Relaxed structures from a DFT study of CO2 adsorbed on chlorinated monoclinic HfO2(-111), with 2.3 terminal Cl and 6.9 bridging Cl per nm²

They can include metastable forms and reference structures, such as a clean host or a free molecule. Learned potentials proposed many of the starting structures, and made any amorphous part.

A slab (CCl24Hf36O62), relaxed in r2SCAN+rVV10 with the first 42 atoms held:
123
Lattice="11.8704 0 0 -4.9449 11.0328 0 0 0 28" pbc="T T F"
Cl 4.511 2.11 5
Cl -1.092 5.788 5.001
Cl 5.171 9.465 5
Cl -0.351 2.509 5.469
Cl 5.913 6.187 5.468
Cl 0.31 9.863 5.469
Cl 7.944 3.608 5.684
Cl 2.34 7.286 5.684
Cl -3.265 10.963 5.684
Cl 7.888 0.628 5.99
Cl 2.283 4.305 5.99
Cl -3.322 7.982 5.99
O 10.39 0.469 7.192
Hf 9.594 2.335 7.177
O 4.785 4.146 7.191
Hf 3.989 6.012 7.177
O -0.821 7.824 7.192
Hf -1.616 9.69 7.177
Hf 3.752 2.41 7.281
Hf -1.853 6.087 7.281
Hf 4.412 9.765 7.281
O 4.139 0.48 7.472
O -1.466 4.158 7.473
O 4.799 7.835 7.473
Hf 6.124 0.074 7.667
Hf 0.519 3.752 7.667
Hf 6.784 7.429 7.666
O 1.78 2.051 7.759
O 8.045 5.729 7.76
O 2.44 9.406 7.759
Hf 0.452 0.42 7.875
Hf 6.717 4.098 7.874
Hf 1.112 7.775 7.874
O 5.896 2.092 8.122
O 0.29 5.77 8.122
O 6.556 9.447 8.122
O -0.585 2.196 8.509
O 5.681 5.873 8.509
O 0.076 9.551 8.509
O 8.383 2.891 8.671
O 2.777 6.569 8.671
O -2.828 10.246 8.671
O 3.76 2.921 9.389
O -1.845 6.599 9.388
O 4.419 10.276 9.388
O 6.624 0.19 9.748
O 1.02 3.868 9.747
O 7.284 7.545 9.747
O 0.23 0.289 9.985
O 6.495 3.966 9.985
O 0.89 7.644 9.986
Hf 5.44 2.032 10.283
Hf -0.167 5.71 10.284
Hf 6.098 9.387 10.283
O 4.192 0.409 10.45
O -1.413 4.087 10.45
O 4.851 7.764 10.451
Hf -0.273 2.315 10.623
Hf 5.993 5.993 10.623
Hf 0.387 9.671 10.623
Hf 8.528 3.478 10.667
Hf 2.922 7.154 10.668
Hf -2.682 10.833 10.667
O 9.672 1.692 10.828
O 4.067 5.368 10.829
O -1.538 9.047 10.829
Hf 8.43 0.061 10.982
Hf 2.823 3.739 10.981
Hf -2.781 7.417 10.981
O 1.755 1.82 11.295
O 8.021 5.498 11.294
O 2.414 9.175 11.297
O 7.239 1.909 11.515
O 1.633 5.585 11.518
O -3.971 9.264 11.515
O 4.495 2.838 11.886
O -1.108 6.522 11.884
O 5.157 10.198 11.882
O -0.122 2.906 12.642
O 6.143 6.583 12.642
O 0.535 10.262 12.644
O 8.847 3.587 12.749
O 3.239 7.262 12.751
O -2.364 10.943 12.752
O 7.976 0.002 13.145
O 2.372 3.677 13.145
O -3.234 7.356 13.144
Hf 1.547 1.677 13.412
Hf 7.814 5.356 13.411
Hf 2.206 9.033 13.415
O 0.207 0.059 13.505
O 6.474 3.739 13.501
O 0.868 7.413 13.509
Hf 7.733 2.024 13.569
Hf 2.127 5.699 13.572
Hf -3.48 9.378 13.568
O 9.718 1.623 13.807
O 4.112 5.298 13.811
O -1.495 8.979 13.811
Hf 4.502 3.366 13.986
Hf -1.105 7.048 13.993
Hf 5.159 10.725 13.992
O 3.459 1.628 14.13
Hf -1.352 3.444 14.138
O -2.14 5.307 14.114
Hf 4.912 7.12 14.136
O 4.124 8.984 14.111
Hf -0.692 10.798 14.142
Cl 5.989 1.474 15.256
Cl 0.382 5.145 15.268
Cl 6.643 8.819 15.262
Cl 0.316 2.168 15.607
Cl 6.579 5.843 15.605
Cl 0.976 9.529 15.607
Cl 8.591 3.26 15.809
Cl 2.985 6.94 15.81
Cl -2.638 10.603 15.805
Cl 3.782 3.677 16.288
Cl -1.821 7.343 16.289
Cl 4.445 11.02 16.286
O 4.512 0.752 17.995
C 3.499 1.186 18.365
O 2.486 1.603 18.743

A slab (CCl24Hf36O62), relaxed in r2SCAN+rVV10 with the first 42 atoms held:
123
Lattice="11.8704 0 0 -4.9449 11.0328 0 0 0 28" pbc="T T F"
Cl 4.511 2.11 5
Cl -1.092 5.788 5.001
Cl 5.171 9.465 5
Cl -0.351 2.509 5.469
Cl 5.913 6.187 5.468
Cl 0.31 9.863 5.469
Cl 7.944 3.608 5.684
Cl 2.34 7.286 5.684
Cl -3.265 10.963 5.684
Cl 7.888 0.628 5.99
Cl 2.283 4.305 5.99
Cl -3.322 7.982 5.99
O 10.39 0.469 7.192
Hf 9.594 2.335 7.177
O 4.785 4.146 7.191
Hf 3.989 6.012 7.177
O -0.821 7.824 7.192
Hf -1.616 9.69 7.177
Hf 3.752 2.41 7.281
Hf -1.853 6.087 7.281
Hf 4.412 9.765 7.281
O 4.139 0.48 7.472
O -1.466 4.158 7.473
O 4.799 7.835 7.473
Hf 6.124 0.074 7.667
Hf 0.519 3.752 7.667
Hf 6.784 7.429 7.666
O 1.78 2.051 7.759
O 8.045 5.729 7.76
O 2.44 9.406 7.759
Hf 0.452 0.42 7.875
Hf 6.717 4.098 7.874
Hf 1.112 7.775 7.874
O 5.896 2.092 8.122
O 0.29 5.77 8.122
O 6.556 9.447 8.122
O -0.585 2.196 8.509
O 5.681 5.873 8.509
O 0.076 9.551 8.509
O 8.383 2.891 8.671
O 2.777 6.569 8.671
O -2.828 10.246 8.671
O 3.76 2.922 9.388
O -1.846 6.598 9.388
O 4.42 10.276 9.389
O 6.625 0.19 9.747
O 1.018 3.868 9.747
O 7.284 7.545 9.747
O 0.229 0.289 9.986
O 6.495 3.966 9.985
O 0.89 7.644 9.985
Hf 5.438 2.033 10.284
Hf -0.168 5.71 10.283
Hf 6.099 9.386 10.283
O 4.192 0.409 10.45
O 4.852 7.764 10.45
O -1.414 4.086 10.451
Hf -0.273 2.315 10.623
Hf 5.993 5.993 10.623
Hf 0.387 9.67 10.623
Hf 8.527 3.477 10.668
Hf 2.923 7.155 10.667
Hf -2.682 10.833 10.667
O 9.672 1.69 10.829
O 4.067 5.369 10.829
O -1.538 9.047 10.828
Hf 8.428 0.061 10.981
Hf 2.825 3.739 10.981
Hf -2.781 7.416 10.982
O 1.755 1.82 11.294
O 8.019 5.497 11.297
O 2.415 9.175 11.296
O 7.238 1.907 11.517
O 1.634 5.587 11.515
O -3.972 9.264 11.515
O 4.497 2.844 11.883
O -1.108 6.521 11.882
O 5.155 10.193 11.885
O -0.123 2.905 12.642
O 6.14 6.584 12.643
O 0.538 10.261 12.642
O -2.364 10.942 12.75
O 8.843 3.583 12.751
O 3.241 7.265 12.752
O 7.977 -0.001 13.146
O 2.37 3.679 13.144
O -3.235 7.356 13.145
Hf 1.548 1.678 13.411
Hf 7.812 5.355 13.415
Hf 2.207 9.032 13.413
O 0.208 0.061 13.501
O 6.472 3.736 13.508
O 0.867 7.414 13.506
Hf 7.731 2.021 13.572
Hf 2.125 5.7 13.568
Hf -3.478 9.378 13.57
O 9.716 1.62 13.812
O 4.11 5.301 13.811
O -1.493 8.978 13.806
Hf 4.5 3.37 13.993
Hf -1.106 7.047 13.992
Hf 5.161 10.721 13.986
O 3.465 1.629 14.114
Hf -1.354 3.442 14.136
O -2.141 5.306 14.109
Hf 4.913 7.121 14.142
O 4.118 8.983 14.13
Hf -0.693 10.799 14.138
Cl 5.986 1.468 15.267
Cl 0.377 5.142 15.263
Cl 6.646 8.83 15.257
Cl 0.314 2.166 15.605
Cl 6.582 5.853 15.606
Cl 0.975 9.523 15.607
Cl 8.588 3.264 15.809
Cl 2.967 6.925 15.804
Cl -2.62 10.615 15.809
Cl 9.388 0 16.289
Cl 3.785 3.666 16.288
Cl -1.829 7.342 16.283
O 5.16 8.117 18.005
C 4.14 8.541 18.366
O 3.12 8.951 18.733

A slab (CCl24Hf36O62), relaxed in r2SCAN+rVV10 with the first 42 atoms held:
123
Lattice="11.8704 0 0 -4.9449 11.0328 0 0 0 28" pbc="T T F"
Cl 4.511 2.11 5
Cl -1.092 5.788 5.001
Cl 5.171 9.465 5
Cl -0.351 2.509 5.469
Cl 5.913 6.187 5.468
Cl 0.31 9.863 5.469
Cl 7.944 3.608 5.684
Cl 2.34 7.286 5.684
Cl -3.265 10.963 5.684
Cl 7.888 0.628 5.99
Cl 2.283 4.305 5.99
Cl -3.322 7.982 5.99
O 10.39 0.469 7.192
Hf 9.594 2.335 7.177
O 4.785 4.146 7.191
Hf 3.989 6.012 7.177
O -0.821 7.824 7.192
Hf -1.616 9.69 7.177
Hf 3.752 2.41 7.281
Hf -1.853 6.087 7.281
Hf 4.412 9.765 7.281
O 4.139 0.48 7.472
O -1.466 4.158 7.473
O 4.799 7.835 7.473
Hf 6.124 0.074 7.667
Hf 0.519 3.752 7.667
Hf 6.784 7.429 7.666
O 1.78 2.051 7.759
O 8.045 5.729 7.76
O 2.44 9.406 7.759
Hf 0.452 0.42 7.875
Hf 6.717 4.098 7.874
Hf 1.112 7.775 7.874
O 5.896 2.092 8.122
O 0.29 5.77 8.122
O 6.556 9.447 8.122
O -0.585 2.196 8.509
O 5.681 5.873 8.509
O 0.076 9.551 8.509
O 8.383 2.891 8.671
O 2.777 6.569 8.671
O -2.828 10.246 8.671
O 3.76 2.922 9.388
O -1.846 6.598 9.388
O 4.42 10.276 9.389
O 6.624 0.19 9.748
O 1.018 3.868 9.747
O 7.284 7.545 9.748
O 0.229 0.289 9.986
O 6.495 3.966 9.985
O 0.889 7.644 9.985
Hf 5.438 2.033 10.284
Hf -0.168 5.71 10.283
Hf 6.099 9.386 10.283
O 4.192 0.409 10.45
O 4.852 7.764 10.45
O -1.414 4.086 10.451
Hf -0.273 2.315 10.622
Hf 5.992 5.993 10.623
Hf 0.387 9.67 10.623
Hf 8.527 3.477 10.668
Hf 2.922 7.155 10.667
Hf -2.683 10.833 10.667
O 9.672 1.69 10.83
O 4.067 5.369 10.829
O -1.538 9.047 10.828
Hf 8.428 0.061 10.981
Hf 2.824 3.739 10.981
Hf -2.781 7.416 10.982
O 1.755 1.82 11.294
O 8.018 5.497 11.297
O 2.414 9.175 11.295
O 7.237 1.907 11.517
O 1.633 5.587 11.514
O -3.972 9.264 11.515
O 4.497 2.844 11.883
O -1.109 6.521 11.882
O 5.155 10.193 11.886
O -0.123 2.905 12.641
O 6.14 6.584 12.644
O 0.538 10.261 12.642
O -2.364 10.942 12.749
O 8.843 3.584 12.751
O 3.24 7.265 12.752
O 7.976 -0.001 13.145
O 2.37 3.679 13.144
O -3.235 7.357 13.145
Hf 1.548 1.678 13.411
Hf 7.811 5.356 13.415
Hf 2.205 9.033 13.412
O 0.207 0.061 13.501
O 6.472 3.736 13.508
O 0.866 7.414 13.505
Hf 7.731 2.021 13.572
Hf 2.124 5.7 13.567
Hf -3.478 9.379 13.569
O 9.716 1.62 13.81
O 4.109 5.301 13.811
O -1.493 8.979 13.807
Hf 4.499 3.37 13.993
Hf -1.107 7.047 13.992
Hf 5.161 10.721 13.985
O 3.464 1.629 14.114
Hf -1.355 3.443 14.135
O -2.142 5.306 14.11
Hf 4.912 7.121 14.142
O 4.118 8.983 14.13
Hf -0.693 10.799 14.138
Cl 5.985 1.468 15.268
Cl 0.377 5.141 15.261
Cl 6.646 8.83 15.257
Cl 0.312 2.166 15.605
Cl 6.579 5.852 15.607
Cl 0.975 9.523 15.607
Cl 8.588 3.264 15.809
Cl 2.964 6.924 15.803
Cl -2.62 10.615 15.809
Cl 9.383 0.002 16.287
Cl 3.783 3.665 16.288
Cl -1.824 7.342 16.285
O 5.134 8.12 17.996
C 4.111 8.548 18.346
O 3.089 8.96 18.704

A slab (CCl24Hf36O62), relaxed in r2SCAN+rVV10 with the first 42 atoms held:
123
Lattice="11.8704 0 0 -4.9449 11.0328 0 0 0 28" pbc="T T F"
Cl 4.511 2.11 5
Cl -1.092 5.788 5.001
Cl 5.171 9.465 5
Cl -0.351 2.509 5.469
Cl 5.913 6.187 5.468
Cl 0.31 9.863 5.469
Cl 7.944 3.608 5.684
Cl 2.34 7.286 5.684
Cl -3.265 10.963 5.684
Cl 7.888 0.628 5.99
Cl 2.283 4.305 5.99
Cl -3.322 7.982 5.99
O 10.39 0.469 7.192
Hf 9.594 2.335 7.177
O 4.785 4.146 7.191
Hf 3.989 6.012 7.177
O -0.821 7.824 7.192
Hf -1.616 9.69 7.177
Hf 3.752 2.41 7.281
Hf -1.853 6.087 7.281
Hf 4.412 9.765 7.281
O 4.139 0.48 7.472
O -1.466 4.158 7.473
O 4.799 7.835 7.473
Hf 6.124 0.074 7.667
Hf 0.519 3.752 7.667
Hf 6.784 7.429 7.666
O 1.78 2.051 7.759
O 8.045 5.729 7.76
O 2.44 9.406 7.759
Hf 0.452 0.42 7.875
Hf 6.717 4.098 7.874
Hf 1.112 7.775 7.874
O 5.896 2.092 8.122
O 0.29 5.77 8.122
O 6.556 9.447 8.122
O -0.585 2.196 8.509
O 5.681 5.873 8.509
O 0.076 9.551 8.509
O 8.383 2.891 8.671
O 2.777 6.569 8.671
O -2.828 10.246 8.671
O 3.76 2.921 9.388
O -1.846 6.598 9.389
O 4.42 10.276 9.388
O 6.624 0.19 9.748
O 1.019 3.868 9.747
O 7.284 7.545 9.748
O 0.229 0.289 9.986
O 6.495 3.966 9.985
O 0.89 7.644 9.986
Hf 5.439 2.032 10.283
Hf -0.168 5.711 10.284
Hf 6.099 9.387 10.284
O 4.192 0.409 10.451
O -1.413 4.087 10.451
O 4.851 7.764 10.452
Hf -0.273 2.315 10.622
Hf 5.992 5.993 10.622
Hf 0.388 9.67 10.623
Hf 8.527 3.477 10.667
Hf 2.922 7.154 10.668
Hf -2.682 10.831 10.667
O 9.672 1.691 10.828
O 4.067 5.368 10.829
O -1.538 9.046 10.827
Hf 8.43 0.061 10.982
Hf 2.823 3.739 10.981
Hf -2.781 7.417 10.982
O 1.756 1.819 11.294
O 8.02 5.497 11.296
O 2.415 9.174 11.296
O 7.238 1.908 11.517
O 1.632 5.585 11.518
O -3.971 9.264 11.517
O 4.497 2.842 11.883
O -1.109 6.521 11.884
O 5.157 10.198 11.883
O -0.122 2.904 12.642
O 6.141 6.581 12.643
O 0.538 10.26 12.643
O 8.845 3.585 12.75
O 3.238 7.261 12.752
O -2.364 10.941 12.75
O 7.976 0 13.145
O 2.37 3.677 13.145
O -3.236 7.356 13.146
Hf 1.549 1.675 13.409
Hf 7.812 5.355 13.412
Hf 2.207 9.032 13.413
O 0.208 0.057 13.505
O 6.473 3.735 13.506
O 0.868 7.412 13.51
Hf 7.733 2.021 13.572
Hf 2.124 5.698 13.574
Hf -3.478 9.377 13.574
O 9.718 1.622 13.807
O 4.11 5.298 13.81
O -1.492 8.977 13.804
Hf 4.501 3.367 13.985
Hf -1.105 7.046 13.994
Hf 5.16 10.723 13.991
O 3.463 1.629 14.118
Hf -1.355 3.445 14.133
O -2.143 5.307 14.112
Hf 4.91 7.12 14.137
O 4.123 8.983 14.113
Hf -0.694 10.797 14.138
Cl 5.986 1.466 15.265
Cl 0.378 5.14 15.269
Cl 6.643 8.823 15.266
Cl 0.309 2.159 15.602
Cl 6.578 5.844 15.606
Cl 0.972 9.521 15.606
Cl 8.592 3.259 15.809
Cl 2.985 6.933 15.812
Cl -2.621 10.613 15.808
Cl 3.796 3.668 16.29
Cl -1.829 7.343 16.284
Cl 4.438 11.021 16.285
O 1.098 3.946 18.427
C 1.557 2.886 18.541
O 2.004 1.822 18.662
